Relaxed structures: LaAgOSe

Films of LaAgOSe were cut with (100) or (101) faces. Each has the bulk's composition, and bare surfaces. Indices refer to the conventional cell of the ordered crystal (P4/nmm). The in-plane lattice was held at the bulk's, and all atoms relaxed.

LaAgOSe (P4/nmm), relaxed in r2SCAN+D3(BJ)-ATM (our DFT code):
{"group": "P4/nmm", "origin": 2, "cell": {"a": 4.116, "c": 9.347}, "sites": [["Ag", "2a", 0.25, 0.75, 0], ["La", "2c", 0.25, 0.25, 0.6293], ["O", "2b", 0.25, 0.75, 0.5], ["Se", "2c", 0.25, 0.25, 0.1968]]}

LaAgOSe (P4/nmm), relaxed in LDA (CP2K):
{"group": "P4/nmm", "origin": 2, "cell": {"a": 4.073, "c": 9.083}, "sites": [["Ag", "2a", 0.25, 0.75, 0], ["La", "2c", 0.25, 0.25, 0.633], ["O", "2b", 0.25, 0.75, 0.5], ["Se", "2c", 0.25, 0.25, 0.1977]]}

The (100) surface of LaAgOSe (P4/nmm), 10.2 Å film, relaxed in r2SCAN+D3(BJ)-ATM (our DFT code):
20
Lattice="4.1163 0 0 0 9.346 0 0 0 21.1835" pbc="T T F"
Se 0 1.794 6.408
O 2.058 4.857 6.532
Ag 2.058 0.264 6.731
La 0 5.787 6.653
La 2.058 3.345 8.447
O 0 4.597 8.528
Se 2.058 7.475 8.485
Ag 0 0.06 8.591
Se 0 1.845 10.592
O 2.058 4.59 10.592
La 0 5.771 10.592
Ag 2.058 9.271 10.592
Ag 0 0.06 12.593
La 2.058 3.345 12.737
O 0 4.597 12.656
Se 2.058 7.475 12.698
Ag 2.058 0.264 14.453
La 0 5.787 14.53
O 2.058 4.857 14.651
Se 0 1.794 14.776

The (100) surface of LaAgOSe (P4/nmm), 10.2 Å film, relaxed in LDA (CP2K):
20
Lattice="4.0728 0 0 0 9.085 0 0 0 21.1835" pbc="T T F"
Se 0 1.7 6.418
O 2.036 4.73 6.568
La 0 5.69 6.699
Ag 2.036 0.219 6.8
La 2.036 3.231 8.458
O 0 4.467 8.543
Se 2.036 7.246 8.542
Ag 0 0.075 8.631
Se 0 1.828 10.592
O 2.036 4.447 10.592
La 0 5.638 10.592
Ag 2.036 9.033 10.592
Ag 0 0.075 12.553
O 0 4.467 12.64
Se 2.036 7.246 12.642
La 2.036 3.231 12.726
Ag 2.036 0.219 14.383
La 0 5.69 14.484
O 2.036 4.73 14.616
Se 0 1.7 14.765

The (101) surface of LaAgOSe (P4/nmm), 11.2 Å film, relaxed in HSE06 (our DFT code):
24
Lattice="10.2724 0 0 0 4.1315 0 0 0 23.3197" pbc="T T F"
La 2.169 0 6.707
O 3.091 2.066 6.961
Ag 8.462 0 7.201
Se 10.106 2.066 7.417
Se 5.923 0 8.042
O 2.522 0 8.877
Ag 7.456 2.066 8.861
La 3.691 2.066 9.28
La 0.569 0 10.288
Ag 6.756 0 10.687
O 1.692 2.066 10.709
Se 8.545 2.066 11.424
Se 4.301 0 11.896
O 0.881 0 12.61
Ag 6.09 2.066 12.632
La 2.004 2.066 13.032
La 9.154 0 14.04
O 0.051 2.066 14.442
Ag 5.39 0 14.459
Se 6.923 2.066 15.277
Se 2.739 0 15.902
Ag 4.383 2.066 16.119
O 9.754 0 16.359
La 0.405 2.066 16.613

The (101) surface of LaAgOSe (P4/nmm), 11.2 Å film, relaxed in PBEsol (our DFT code):
24
Lattice="10.0267 0 0 0 4.0914 0 0 0 23.3197" pbc="T T F"
La 2.202 0 6.735
O 3.13 2.046 7.002
Ag 8.367 0 7.406
Se 9.955 2.046 7.489
Se 5.825 0 8.048
O 2.519 0 8.908
Ag 7.286 2.046 8.942
La 3.678 2.046 9.339
La 0.553 0 10.273
Ag 6.596 0 10.711
O 1.673 2.046 10.721
Se 8.357 2.046 11.439
Se 4.181 0 11.881
O 0.838 0 12.599
Ag 5.943 2.046 12.609
La 1.958 2.046 13.047
La 8.86 0 13.981
Ag 5.252 0 14.378
O 10.019 2.046 14.412
Se 6.713 2.046 15.271
Se 2.583 0 15.831
Ag 4.171 2.046 15.913
O 9.408 0 16.317
La 0.31 2.046 16.585

The (101) surface of LaAgOSe (P4/nmm), 11.2 Å film, relaxed in r2SCAN (our DFT code):
24
Lattice="10.2844 0 0 0 4.1289 0 0 0 23.3197" pbc="T T F"
La 2.182 0 6.685
O 3.115 2.064 6.945
Ag 8.495 0 7.356
Se 10.142 2.064 7.445
Se 5.918 0 8.024
O 2.534 0 8.868
Ag 7.415 2.064 8.913
La 3.706 2.064 9.283
La 0.568 0 10.273
Ag 6.755 0 10.705
O 1.701 2.064 10.709
Se 8.566 2.064 11.431
Se 4.295 0 11.888
O 0.875 0 12.611
Ag 6.105 2.064 12.614
La 2.008 2.064 13.047
La 9.154 0 14.036
Ag 5.446 0 14.407
O 0.042 2.064 14.451
Se 6.943 2.064 15.295
Se 2.719 0 15.875
Ag 4.366 2.064 15.964
O 9.745 0 16.375
La 0.394 2.064 16.635

The (101) surface of LaAgOSe (P4/nmm), 11.2 Å film, relaxed in r2SCAN+D3(BJ)-ATM (our DFT code):
24
Lattice="10.2123 0 0 0 4.1163 0 0 0 23.3197" pbc="T T F"
La 2.192 0 6.691
O 3.124 2.058 6.95
Ag 8.446 0 7.364
Se 10.086 2.058 7.468
Se 5.882 0 8.032
O 2.528 0 8.875
Ag 7.38 2.058 8.926
La 3.699 2.058 9.298
La 0.562 0 10.27
Ag 6.718 0 10.712
O 1.695 2.058 10.711
Se 8.51 2.058 11.438
Se 4.26 0 11.882
O 0.863 0 12.609
Ag 6.052 2.058 12.607
La 1.996 2.058 13.05
La 9.072 0 14.022
Ag 5.39 0 14.394
O 0.03 2.058 14.445
Se 6.888 2.058 15.288
Se 2.684 0 15.852
Ag 4.324 2.058 15.956
O 9.646 0 16.37
La 0.366 2.058 16.629

The (101) surface of LaAgOSe (P4/nmm), 11.2 Å film, relaxed in LDA (CP2K):
24
Lattice="9.9567 0 0 0 4.0728 0 0 0 23.3197" pbc="T T F"
La 2.208 0 6.747
O 3.148 2.036 7.02
Ag 8.328 0 7.47
Se 9.911 2.036 7.526
Se 5.784 0 8.05
O 2.516 0 8.922
Ag 7.22 2.036 8.967
La 3.675 2.036 9.362
La 0.546 0 10.268
Ag 6.547 0 10.721
O 1.67 2.036 10.725
Se 8.307 2.036 11.441
Se 4.144 0 11.879
O 0.824 0 12.595
Ag 5.903 2.036 12.598
La 1.948 2.036 13.052
La 8.776 0 13.958
Ag 5.231 0 14.352
O 9.935 2.036 14.398
Se 6.667 2.036 15.269
Se 2.54 0 15.793
Ag 4.122 2.036 15.85
O 9.303 0 16.299
La 0.286 2.036 16.573
